Relaxed structures from a DFT study of N on O's site in LaAlO3 (R-3c)

They can include metastable forms and reference structures, such as a clean host or a free molecule. Learned potentials proposed many of the starting structures, and made any amorphous part.

A periodic cell (Al32La32NO95, charge +3), relaxed in HSE06:
160
Lattice="0 0 -13.0697 0 -12.3752 4.3566 -10.7172 6.1876 4.3566" pbc="T T T"
La -0.225 -0.135 -9.92
O -1.25 -7.101 -9.799
La -2.657 -4.645 -9.784
O -0.138 -4.648 -9.792
O -3.956 -2.432 -9.799
O -1.312 -2.266 -9.808
La -5.356 0.013 -9.792
O -2.805 -0.007 -9.818
Al -5.353 -3.087 -8.697
Al -2.673 1.544 -8.72
O -1.448 -8.669 -7.66
La -5.32 3.061 -7.657
La -5.347 -6.184 -7.619
O -2.489 -6.186 -7.615
O -4.078 -4.011 -7.644
O -1.39 -3.705 -7.591
O -5.179 -1.575 -7.57
La -2.727 -1.575 -7.609
La -8.038 -1.536 -7.616
O -6.779 0.588 -7.642
O -1.391 0.624 -7.618
O -4.092 0.89 -7.645
O -7.822 3.043 -7.635
O -9.451 5.242 -7.624
Al -0.086 -9.271 -6.574
Al -8.052 4.505 -6.628
Al -8.041 -4.641 -6.523
Al -2.68 -4.639 -6.53
Al -0.125 -0.09 -6.456
Al -5.359 -0.001 -6.53
La -2.699 -7.723 -5.467
O -0.188 -7.719 -5.485
O -3.951 -5.565 -5.462
O -2.87 -3.084 -5.452
O -5.541 1.602 -5.499
O -9.299 3.754 -5.468
O -1.274 -10.167 -5.437
O -3.942 -9.913 -5.447
O -5.555 -7.739 -5.403
O -9.298 -5.539 -5.435
O -6.638 -5.283 -5.424
O -1.273 -5.261 -5.415
La -0.002 -3.154 -5.419
O -8.195 -3.094 -5.442
La -5.36 -3.094 -5.431
O -1.254 -0.951 -5.39
O -6.612 -0.892 -5.412
O -9.297 -0.649 -5.434
O -3.924 -0.586 -5.431
La -8.046 1.502 -5.447
Al 0 -6.195 -4.362
Al -10.71 3.089 -4.359
Al -5.367 -6.178 -4.346
Al -8.038 -1.556 -4.339
Al -2.694 -1.556 -4.339
O -4.109 -7.097 -3.261
O -1.402 -6.873 -3.274
La -8.049 -4.616 -3.338
O -5.174 -4.636 -3.281
La -2.674 -4.646 -3.276
O -1.447 -2.505 -3.255
O -4.122 -2.162 -3.282
La -10.712 -0.003 -3.27
La -5.355 0.006 -3.272
O -9.441 2.212 -3.273
O -4.086 2.153 -3.312
O -6.765 2.426 -3.28
O -10.519 4.733 -3.317
O -2.551 -9.295 -3.248
La -0.107 -9.189 -3.243
O -6.839 -6.754 -3.156
O -10.562 -4.665 -3.238
O -6.791 -2.476 -3.24
O -9.456 -2.226 -3.233
O -7.902 -0.012 -3.247
O -2.501 -0.025 -3.241
La -8.029 4.536 -3.239
Al -2.683 -7.735 -2.179
Al -5.325 -3.089 -2.185
Al 0 -3.094 -2.186
Al -8.037 1.549 -2.18
Al -2.679 1.54 -2.194
O -0.054 -10.814 -1.248
La -2.706 -10.808 -1.079
O -3.964 -8.612 -1.09
O -1.26 -8.388 -1.102
La -5.244 -6.237 -1.119
O -2.802 -6.186 -1.104
O -6.511 -4.047 -1.09
O -3.886 -3.714 -1.121
O -5.513 -1.548 -1.074
La -2.67 -1.541 -1.116
O -0.149 -1.521 -1.13
La -7.993 -1.436 -1.085
O -3.941 0.646 -1.094
O -9.312 0.663 -1.092
O -6.637 0.896 -1.088
O -8.187 3.115 -1.113
O -6.693 -8.249 -1.034
O -1.22 -4.002 -1.048
O -9.321 -3.666 -1.047
O -8.581 -5.837 -0.86
N -9.378 -4.806 -0.181
Al -5.363 -9.273 0.002
Al -2.674 -4.643 -0.005
Al -5.355 0.015 -0.001
Al -7.608 -4.488 0.158
O -1.402 -9.966 1.028
O -9.439 -0.952 1.048
O -1.437 -0.679 1.047
O -9.493 4.032 1.017
La -0.008 -12.369 1.13
O -5.181 -7.761 1.121
La -2.665 -7.74 1.106
O -1.43 -5.549 1.105
O -4.132 -5.284 1.051
O -2.566 -3.105 1.095
La -0.03 -3.14 1.056
La -5.208 -3.021 1.145
O -4.089 -0.884 1.094
O -6.765 -0.607 1.106
O -10.548 1.526 1.108
La -8.028 1.556 1.107
O -5.191 1.569 1.069
La -2.714 1.551 1.056
O -6.81 3.725 1.118
O -6.833 -5.651 1.168
O -7.753 -3.073 1.161
Al -5.341 -6.201 2.201
Al -0.002 -6.194 2.182
Al -2.703 -1.564 2.167
Al -8.017 -1.525 2.198
Al -5.369 3.096 2.181
O -9.238 -6.726 3.118
O -2.847 -9.266 3.224
O -8.229 0.022 3.244
La -8.044 4.644 3.228
O -1.253 -11.439 3.27
La -5.352 -9.284 3.273
La -0.007 -9.272 3.253
O -6.57 -7.112 3.322
O -3.913 -6.793 3.27
O -5.513 -4.617 3.253
O -9.286 -2.44 3.268
O -6.614 -2.133 3.329
La -10.715 0.003 3.275
O -6.603 2.154 3.262
O -9.275 2.499 3.257
La -7.993 -4.599 3.391
Al -8.026 -7.724 4.339
Al -2.68 -7.723 4.346
Al -10.699 -3.091 4.337
Al -8.029 1.533 4.34
Al -10.715 6.186 4.346
O -4.114 -8.349 5.446
O -7.901 -6.186 5.442
O -9.458 -4.014 5.435
O -6.778 -3.751 5.448
O -10.567 -1.556 5.448
O -9.461 0.91 5.439

A periodic cell (Al32La32NO95, net moment 1 μB), relaxed in HSE06:
160
Lattice="0 0 -13.0697 0 -12.3752 4.3566 -10.7172 6.1876 4.3566" pbc="T T T"
La -2.677 1.544 -11.976
Al -2.678 -1.546 -10.891
La 0 -9.28 -9.798
O -1.244 -7.116 -9.792
O -0.176 -4.634 -9.819
O -3.922 -2.471 -9.79
O -1.243 -2.161 -9.81
La -5.354 0.005 -9.802
O -2.855 0.003 -9.808
O -6.601 2.168 -9.794
Al -5.358 -3.09 -8.712
Al -0.009 -3.105 -8.712
O -1.435 -8.673 -7.618
O -2.509 -6.201 -7.616
La -0.005 -6.195 -7.624
O -4.122 -4.032 -7.62
O -1.45 -3.738 -7.648
O -5.179 -1.551 -7.615
La -2.679 -1.555 -7.627
La -8.039 -1.542 -7.621
O -6.795 0.612 -7.622
O -1.44 0.608 -7.618
O -4.116 0.928 -7.635
O -7.867 3.083 -7.616
La -5.361 3.092 -7.629
O -9.476 5.243 -7.628
Al -0.001 -9.287 -6.527
Al -2.684 -4.647 -6.538
Al -5.358 0 -6.536
Al -0.034 -0.011 -6.516
O -5.532 -7.73 -5.464
O -6.601 -5.251 -5.456
O -1.246 -5.256 -5.451
O -8.216 -3.087 -5.452
O -2.857 -3.091 -5.456
La -0.006 -3.1 -5.451
O -5.535 1.55 -5.453
O -1.24 -10.213 -5.432
O -3.921 -9.893 -5.449
La -2.679 -7.736 -5.447
O -0.176 -7.73 -5.449
O -9.28 -5.565 -5.435
O -3.922 -5.569 -5.436
La -5.358 -3.091 -5.447
O -6.605 -0.925 -5.438
O -1.248 -0.935 -5.422
O -9.284 -0.611 -5.446
O -3.924 -0.612 -5.449
La -8.039 1.546 -5.448
La -2.692 1.551 -5.439
O -9.281 3.731 -5.425
La -10.697 6.17 -5.448
Al -2.674 -10.829 -4.356
Al -5.357 -6.191 -4.365
Al -0.001 -6.185 -4.358
Al -8.038 -1.549 -4.354
Al -2.683 -1.547 -4.354
Al -5.363 3.094 -4.359
O -2.501 -9.287 -3.256
O -4.115 -7.126 -3.268
O -6.79 -6.826 -3.306
O -1.434 -6.813 -3.277
O -10.536 -4.651 -3.255
La -8.033 -4.648 -3.274
O -5.183 -4.649 -3.263
La -2.683 -4.643 -3.269
O -6.793 -2.484 -3.265
O -1.448 -2.486 -3.258
O -9.472 -2.172 -3.27
O -4.12 -2.164 -3.28
O -7.858 -0.009 -3.259
La -5.362 0.001 -3.267
O -2.504 0.002 -3.259
O -9.476 2.143 -3.273
O -4.12 2.163 -3.262
O -6.801 2.47 -3.286
La -8.052 4.626 -3.282
La -0.007 -9.253 -3.241
O -10.576 4.589 -3.233
Al -8.032 -7.736 -2.192
Al -2.684 -7.732 -2.177
Al -5.356 -3.091 -2.181
Al -0.004 -3.09 -2.183
Al -8.041 1.545 -2.182
O -0.227 -10.829 -1.052
O -3.926 -8.656 -1.077
O -6.601 -8.352 -1.102
O -1.247 -8.338 -1.089
O -8.173 -6.173 -1.15
La -5.363 -6.192 -1.097
O -2.859 -6.178 -1.102
La -0.002 -6.18 -1.086
O -6.588 -4.016 -1.084
O -1.238 -4.018 -1.072
O -9.286 -3.708 -1.078
O -3.917 -3.698 -1.1
La -8.036 -1.543 -1.086
O -5.539 -1.537 -1.093
La -2.678 -1.542 -1.091
O -0.177 -1.539 -1.103
O -9.282 0.624 -1.078
O -3.923 0.62 -1.081
O -6.604 0.942 -1.094
O -8.22 3.106 -1.109
Al -0.011 -9.28 0.009
Al -8.011 -4.624 -0.02
Al -2.684 -4.64 -0.003
Al -5.358 0.009 0.001
Al 0 -0.001 -0.001
La -0.005 -12.367 1.091
O -1.444 -9.879 1.103
O -5.194 -7.737 1.092
La -2.69 -7.731 1.092
O -6.814 -5.579 1.096
O -1.445 -5.579 1.093
N -9.459 -5.281 1.084
O -4.13 -5.262 1.068
O -7.816 -3.055 1.071
La -5.35 -3.085 1.088
O -2.509 -3.101 1.097
La -0.005 -3.095 1.085
O -9.473 -0.927 1.094
O -4.114 -0.929 1.094
O -6.79 -0.59 1.09
O -1.437 -0.626 1.074
O -10.546 1.544 1.096
La -8.042 1.552 1.087
O -5.174 1.552 1.091
O -6.803 3.706 1.091
O -9.486 4.028 1.059
Al -2.683 -10.823 2.184
Al -5.367 -6.187 2.177
Al -0.003 -6.187 2.177
Al -8.03 -1.536 2.174
O -9.273 -6.779 3.239
O -1.243 -11.437 3.267
La -5.361 -9.278 3.267
O -2.866 -9.277 3.27
O -6.597 -7.113 3.282
O -3.923 -6.797 3.257
La -8.032 -4.615 3.277
O -5.536 -4.631 3.257
La -2.682 -4.642 3.266
O -9.29 -2.483 3.26
O -6.605 -2.152 3.271
O -8.223 0.004 3.265
O -9.278 2.488 3.254
Al -8.039 -7.728 4.347
Al -2.683 -7.737 4.357
Al -8.04 1.548 4.354
O -4.12 -8.351 5.433
O -7.868 -6.188 5.448
La -5.362 -6.189 5.442
O -6.797 -3.709 5.436
O -10.535 -1.545 5.448
O -9.479 0.929 5.432
O -9.475 -4.021 5.452
Al -5.358 -9.28 6.531
Al -8.04 -4.637 6.534
La -8.036 -7.732 7.617

A periodic cell (Al32La32NO95, charge -1), relaxed in HSE06:
160
Lattice="0 0 -13.0697 0 -12.3752 4.3566 -10.7172 6.1876 4.3566" pbc="T T T"
Al 0 0.001 -13.062
La -2.671 1.54 -11.974
Al -2.672 -1.542 -10.889
O -1.249 -7.114 -9.801
O -0.183 -4.628 -9.819
O -3.927 -2.475 -9.801
O -1.251 -2.153 -9.793
O -2.872 0.01 -9.813
O -6.608 2.169 -9.801
Al -0.008 -3.098 -8.71
Al -2.686 1.546 -8.708
O -1.435 -8.68 -7.627
O -2.494 -6.202 -7.612
La -0.002 -6.186 -7.622
O -4.112 -4.038 -7.632
O -6.78 -3.707 -7.612
O -1.443 -3.739 -7.637
O -5.173 -1.553 -7.617
La -2.675 -1.553 -7.622
O -6.798 0.604 -7.63
O -1.489 0.596 -7.601
O -4.137 0.936 -7.636
La -10.716 3.102 -7.619
O -7.856 3.083 -7.606
O -9.462 5.246 -7.638
Al -2.682 -4.647 -6.536
Al -5.366 0.002 -6.538
O -5.542 -7.729 -5.464
O -0.184 -7.721 -5.465
O -8.224 -3.085 -5.458
La -5.364 -3.092 -5.452
O -2.869 -3.09 -5.455
O -5.551 1.554 -5.453
O -1.236 -10.212 -5.431
O -3.923 -9.885 -5.443
La -2.671 -7.737 -5.44
O -9.287 -5.567 -5.444
O -3.927 -5.571 -5.446
O -6.606 -5.248 -5.443
O -1.25 -5.248 -5.438
La -0.002 -3.082 -5.447
O -6.609 -0.927 -5.446
O -1.264 -0.93 -5.435
O -9.283 -0.597 -5.446
O -3.937 -0.606 -5.44
La -2.684 1.547 -5.447
La -8.04 1.559 -5.439
O -9.288 3.739 -5.428
Al -5.356 -6.19 -4.364
Al 0.001 -6.193 -4.355
Al -8.041 -1.542 -4.362
Al -2.683 -1.544 -4.356
La -5.358 -9.275 -3.266
O -2.502 -9.288 -3.257
O -4.106 -7.126 -3.279
O -6.779 -6.824 -3.294
O -1.438 -6.793 -3.27
O -10.532 -4.644 -3.263
La -8.034 -4.642 -3.264
O -5.172 -4.646 -3.264
La -2.678 -4.642 -3.268
O -6.79 -2.479 -3.278
O -1.43 -2.485 -3.27
O -9.481 -2.151 -3.294
O -4.111 -2.163 -3.27
O -7.849 -0.001 -3.262
La -5.361 0.005 -3.268
O -2.497 -0.002 -3.255
La 0 -0.004 -3.272
O -9.472 2.146 -3.279
O -4.114 2.155 -3.271
O -6.791 2.478 -3.27
O -10.581 4.586 -3.226
Al -0.001 -12.367 -2.18
Al -8.03 -7.731 -2.186
Al -2.675 -7.737 -2.181
Al -10.711 -3.09 -2.185
Al -5.358 -3.089 -2.18
Al -8.038 1.558 -2.183
O -8.168 -6.169 -1.153
O -3.932 -8.659 -1.087
O -6.604 -8.341 -1.087
O -1.256 -8.34 -1.072
La -5.367 -6.18 -1.089
O -2.865 -6.18 -1.1
La -0.001 -6.196 -1.097
O -6.596 -4.009 -1.096
O -1.246 -4.023 -1.086
O -9.255 -3.673 -1.138
O -3.924 -3.699 -1.083
La -8.034 -1.542 -1.089
O -5.541 -1.533 -1.098
La -2.677 -1.541 -1.084
O -0.187 -1.542 -1.095
O -9.286 0.624 -1.088
O -3.927 0.621 -1.085
O -6.605 0.945 -1.085
O -8.227 3.098 -1.094
O -0.226 -10.836 -1.043
La -10.674 -6.168 -1.027
Al -5.367 -9.275 0.003
Al -0.006 -9.284 0.006
Al -8.044 -4.636 0
Al -2.672 -4.641 0
Al -5.356 0.008 0.002
Al -8.044 4.635 0.007
O -6.721 -5.56 1.049
O -1.436 -9.882 1.111
La -8.077 -7.666 1.089
O -5.162 -7.741 1.102
La -2.68 -7.732 1.086
O -1.421 -5.583 1.079
N -9.457 -5.278 1.087
O -4.081 -5.262 1.097
La -10.682 -3.153 1.088
O -7.811 -3.055 1.068
La -5.355 -3.1 1.086
O -2.487 -3.099 1.098
O -9.463 -0.931 1.08
O -4.109 -0.938 1.084
O -6.782 -0.591 1.096
O -1.44 -0.624 1.072
O -10.533 1.539 1.102
La -8.043 1.549 1.086
O -5.163 1.548 1.096
O -6.782 3.703 1.073
O -9.458 4.004 1.111
Al -2.682 -10.823 2.183
Al -5.35 -6.182 2.174
Al -8.033 -1.541 2.172
Al -10.716 3.091 2.185
La -8.075 -4.667 3.203
O -1.251 -11.434 3.277
La -5.368 -9.273 3.26
O -2.876 -9.273 3.265
O -6.628 -7.102 3.253
O -9.326 -6.837 3.328
O -3.936 -6.794 3.282
O -5.545 -4.632 3.255
La -2.68 -4.638 3.267
O -9.29 -2.487 3.256
O -6.608 -2.147 3.275
O -8.23 0.003 3.262
La -5.359 0.001 3.267
O -9.288 2.484 3.283
Al -2.683 -7.737 4.36
Al -5.366 -3.097 4.353
Al -8.042 1.544 4.36
O -4.112 -8.348 5.444
La -5.366 -6.184 5.439
O -9.469 -4.03 5.443
La -8.036 -1.558 5.438
O -9.472 0.932 5.442
O -7.851 -6.2 5.461
O -10.523 -1.552 5.45
Al -5.354 -9.279 6.53
Al -8.038 -4.64 6.526
Al -10.712 0.003 6.53
La -8.039 -7.731 7.623
La -10.716 -3.096 7.623

A periodic cell (Al32La32NO95, charge +3), relaxed in DD-r2SCAN (22.6% exact exchange):
160
Lattice="0 0 -13.0462 0 -12.3347 4.3487 -10.6821 6.1673 4.3487" pbc="T T T"
La -0.223 -0.148 -9.909
O -1.266 -7.047 -9.78
La -2.653 -4.636 -9.768
O -0.105 -4.635 -9.775
O -3.958 -2.399 -9.78
O -1.322 -2.283 -9.79
La -5.343 0.013 -9.774
O -2.774 -0.01 -9.8
Al -5.336 -3.078 -8.681
Al -2.663 1.539 -8.702
O -1.422 -8.606 -7.639
La -5.329 -6.167 -7.603
O -2.523 -6.165 -7.603
La 0 -6.172 -7.612
O -4.051 -3.965 -7.623
O -1.37 -3.723 -7.581
O -5.2 -1.566 -7.564
La -2.72 -1.57 -7.597
La -8.011 -1.531 -7.601
O -6.739 0.622 -7.625
O -1.372 0.652 -7.602
O -4.061 0.861 -7.626
O -7.839 3.037 -7.625
La -5.31 3.053 -7.638
O -9.406 5.257 -7.609
Al -0.082 -9.245 -6.559
Al -8.033 4.493 -6.614
Al -8.014 -4.628 -6.511
Al -2.671 -4.625 -6.518
Al -5.343 -0.001 -6.519
Al -0.126 -0.085 -6.447
La -2.689 -7.699 -5.451
O -0.143 -7.702 -5.465
O -5.488 1.592 -5.481
O -9.288 3.763 -5.462
O -1.279 -10.113 -5.426
O -3.943 -9.912 -5.437
O -5.5 -7.715 -5.393
O -9.284 -5.493 -5.425
O -3.953 -5.517 -5.447
O -6.632 -5.298 -5.416
O -1.281 -5.279 -5.414
O -8.132 -3.087 -5.43
La -5.341 -3.085 -5.423
O -2.818 -3.077 -5.44
La -0.004 -3.14 -5.413
O -6.611 -0.861 -5.406
O -1.269 -0.912 -5.382
O -9.286 -0.681 -5.422
O -3.932 -0.622 -5.423
La -8.02 1.494 -5.435
La -2.7 1.557 -5.427
Al 0.001 -6.174 -4.353
Al -10.675 3.075 -4.352
Al -5.349 -6.158 -4.337
Al -8.012 -1.553 -4.331
Al -2.685 -1.551 -4.332
O -4.08 -7.047 -3.254
O -1.385 -6.871 -3.267
La -8.02 -4.604 -3.329
O -5.196 -4.622 -3.273
La -2.665 -4.626 -3.269
O -4.088 -2.19 -3.275
La -5.335 0.004 -3.264
O -9.396 2.23 -3.265
O -4.059 2.181 -3.297
O -6.732 2.394 -3.276
O -10.514 4.714 -3.309
O -2.569 -9.262 -3.246
La -0.098 -9.163 -3.235
O -6.801 -6.76 -3.151
O -10.563 -4.651 -3.234
O -1.423 -2.46 -3.249
O -6.75 -2.436 -3.237
O -9.405 -2.253 -3.221
O -7.911 -0.011 -3.243
O -2.536 -0.022 -3.239
La -0.008 0.004 -3.225
La -7.997 4.523 -3.234
Al -2.674 -7.711 -2.175
Al -5.309 -3.079 -2.182
Al -0.001 -3.085 -2.183
Al -8.012 1.543 -2.176
Al -2.67 1.533 -2.189
O -0.017 -10.781 -1.24
O -3.966 -8.56 -1.087
O -1.273 -8.391 -1.099
La -5.227 -6.212 -1.113
O -2.767 -6.17 -1.098
O -6.513 -4.001 -1.091
O -1.239 -3.962 -1.053
O -3.896 -3.736 -1.115
O -5.461 -1.543 -1.075
La -2.662 -1.538 -1.112
O -0.111 -1.522 -1.124
La -7.973 -1.438 -1.085
O -9.295 0.685 -1.088
O -3.944 0.673 -1.088
O -6.629 0.866 -1.088
O -8.126 3.101 -1.108
O -6.685 -8.253 -1.038
O -9.294 -3.694 -1.041
O -8.524 -5.846 -0.846
N -9.346 -4.833 -0.168
Al -5.346 -9.243 0.003
Al -2.666 -4.629 -0.004
Al -5.338 0.013 -0.001
Al -7.594 -4.463 0.153
O -1.379 -9.964 1.027
O -1.421 -0.709 1.041
O -9.442 3.988 1.017
O -5.204 -7.733 1.114
La -2.658 -7.716 1.102
O -1.407 -5.502 1.101
O -4.099 -5.296 1.055
O -2.587 -3.097 1.093
La -0.028 -3.134 1.053
La -5.2 -3.01 1.143
O -9.396 -0.912 1.056
O -4.064 -0.861 1.092
O -6.727 -0.638 1.101
O -10.55 1.525 1.101
La -2.705 1.548 1.057
La -8.002 1.55 1.101
O -5.209 1.558 1.072
O -6.766 3.743 1.114
O -6.792 -5.595 1.166
O -7.779 -3.063 1.156
Al -5.325 -6.182 2.198
Al -0.003 -6.177 2.18
Al -2.698 -1.562 2.162
Al -7.993 -1.52 2.195
Al -5.35 3.084 2.178
O -9.226 -6.737 3.113
O -2.796 -9.24 3.225
La -0.008 -9.245 3.247
O -8.16 0.019 3.243
O -9.265 2.453 3.25
La -8.018 4.625 3.224
O -1.265 -11.438 3.26
La -5.332 -9.252 3.268
O -6.571 -7.059 3.312
O -3.921 -6.81 3.263
O -5.458 -4.606 3.252
O -9.275 -2.401 3.266
O -6.608 -2.164 3.316
La -10.677 0.002 3.267
O -6.6 2.181 3.258
La -7.967 -4.586 3.383
Al -7.999 -7.7 4.332
Al -2.671 -7.701 4.34
Al -10.666 -3.081 4.331
Al -8.003 1.527 4.333
Al -10.681 6.164 4.336
O -4.081 -8.356 5.437
O -7.911 -6.167 5.433
O -9.41 -3.971 5.427
O -6.738 -3.768 5.439
O -10.571 -1.553 5.441
O -9.412 0.872 5.43

A periodic cell (Al32La32NO95, net moment 1 μB), relaxed in DD-r2SCAN (22.6% exact exchange):
160
Lattice="0 0 -13.0462 0 -12.3347 4.3487 -10.6821 6.1673 4.3487" pbc="T T T"
La -2.667 1.539 -11.955
La 0 -9.251 -9.78
O -1.259 -7.062 -9.775
O -0.138 -4.62 -9.801
O -3.928 -2.433 -9.773
O -1.258 -2.188 -9.79
La -5.336 0.003 -9.784
O -2.807 0.002 -9.79
O -6.598 2.191 -9.776
Al -5.34 -3.082 -8.696
Al -0.008 -3.096 -8.695
O -1.41 -8.614 -7.606
O -2.536 -6.183 -7.601
La -0.003 -6.175 -7.61
O -4.088 -3.99 -7.608
O -1.424 -3.762 -7.633
La -2.669 -1.551 -7.612
La -8.012 -1.539 -7.607
O -5.198 -1.548 -7.6
O -6.752 0.639 -7.61
O -1.411 0.636 -7.606
O -4.08 0.89 -7.619
O -7.876 3.071 -7.601
La -5.341 3.08 -7.614
O -9.425 5.256 -7.616
Al 0.001 -9.258 -6.515
Al -2.675 -4.633 -6.525
Al -5.339 -0.002 -6.523
Al -0.033 -0.014 -6.502
O -5.476 -7.705 -5.454
O -1.256 -10.147 -5.423
O -3.926 -9.893 -5.437
La -2.67 -7.713 -5.437
O -0.139 -7.706 -5.439
O -9.268 -5.516 -5.426
O -3.928 -5.519 -5.426
O -6.598 -5.266 -5.443
O -1.26 -5.271 -5.438
O -8.152 -3.078 -5.442
La -5.341 -3.083 -5.437
O -2.811 -3.082 -5.446
La -0.005 -3.091 -5.44
O -6.602 -0.891 -5.429
O -1.264 -0.901 -5.413
O -9.272 -0.642 -5.434
O -3.93 -0.643 -5.436
La -8.012 1.539 -5.438
O -5.481 1.545 -5.444
La -2.68 1.544 -5.429
O -9.27 3.75 -5.415
La -10.667 6.146 -5.442
Al -5.339 -6.172 -4.356
Al -5.344 3.082 -4.35
Al -2.664 -10.795 -4.348
Al 0 -6.166 -4.349
Al -8.011 -1.545 -4.346
Al -2.674 -1.544 -4.346
O -4.081 -7.073 -3.263
O -6.747 -6.838 -3.298
O -1.409 -6.823 -3.269
La -8.006 -4.633 -3.267
O -5.201 -4.636 -3.256
La -2.673 -4.628 -3.262
O -6.751 -2.445 -3.261
O -1.422 -2.448 -3.254
O -9.421 -2.199 -3.263
O -4.086 -2.191 -3.273
O -7.868 -0.01 -3.252
La -5.343 0 -3.26
O -2.53 0 -3.252
O -9.425 2.167 -3.268
O -4.087 2.185 -3.257
O -6.758 2.429 -3.278
La -8.023 4.608 -3.276
O -2.527 -9.258 -3.249
La -0.006 -9.224 -3.237
O -10.537 -4.638 -3.248
O -10.58 4.573 -3.227
Al -8.004 -7.712 -2.187
Al -2.674 -7.708 -2.172
Al -5.338 -3.082 -2.176
Al -0.003 -3.081 -2.178
Al -8.013 1.539 -2.177
O -3.931 -8.598 -1.076
O -6.598 -8.357 -1.097
O -1.261 -8.343 -1.084
O -8.109 -6.153 -1.147
La -5.345 -6.173 -1.094
O -2.813 -6.159 -1.099
La -0.001 -6.162 -1.083
O -6.585 -3.972 -1.083
O -1.253 -3.976 -1.071
O -9.273 -3.729 -1.075
O -3.922 -3.719 -1.095
La -8.009 -1.538 -1.083
O -5.484 -1.533 -1.091
La -2.669 -1.539 -1.088
O -0.141 -1.536 -1.1
O -3.929 0.649 -1.079
O -9.27 0.652 -1.077
O -6.6 0.906 -1.09
O -8.157 3.094 -1.106
La -5.343 3.086 -1.087
O -0.19 -10.795 -1.049
Al -0.01 -9.251 0.01
Al -7.983 -4.609 -0.021
Al -2.675 -4.626 -0.002
Al -5.34 0.007 0.002
Al 0.001 -0.002 -0.001
La -0.004 -12.329 1.09
O -1.42 -9.88 1.103
O -5.211 -7.714 1.091
La -2.679 -7.708 1.091
O -6.772 -5.532 1.093
O -1.42 -5.531 1.091
N -9.412 -5.291 1.082
O -4.096 -5.277 1.068
La -5.333 -3.076 1.087
O -2.534 -3.092 1.096
La -0.003 -3.087 1.083
O -7.824 -3.047 1.071
O -9.423 -0.895 1.091
O -4.08 -0.898 1.091
O -1.411 -0.657 1.075
O -6.747 -0.621 1.09
O -10.546 1.537 1.095
La -8.014 1.546 1.086
O -5.192 1.545 1.09
O -6.761 3.723 1.088
O -9.434 3.982 1.061
Al -2.673 -10.789 2.181
Al -5.349 -6.168 2.173
Al -0.002 -6.169 2.174
Al -8.003 -1.533 2.171
Al -2.669 -1.543 2.175
Al -5.339 3.084 2.171
O -9.262 -6.791 3.238
O -1.258 -11.432 3.264
O -2.82 -9.248 3.264
O -6.595 -7.06 3.275
O -3.929 -6.806 3.254
La -8.006 -4.601 3.274
O -5.483 -4.617 3.251
La -2.673 -4.628 3.261
O -9.276 -2.446 3.255
O -6.601 -2.176 3.267
O -8.159 0.003 3.259
O -9.266 2.447 3.252
Al -8.013 -7.704 4.34
Al -8.012 1.541 4.347
Al -2.674 -7.713 4.35
O -4.086 -8.358 5.425
O -7.876 -6.169 5.439
La -5.343 -6.17 5.433
O -9.425 -3.979 5.442
O -6.755 -3.73 5.427
O -10.535 -1.542 5.44
O -9.427 0.892 5.424
Al -8.012 -4.624 6.524
La -8.009 -7.709 7.604
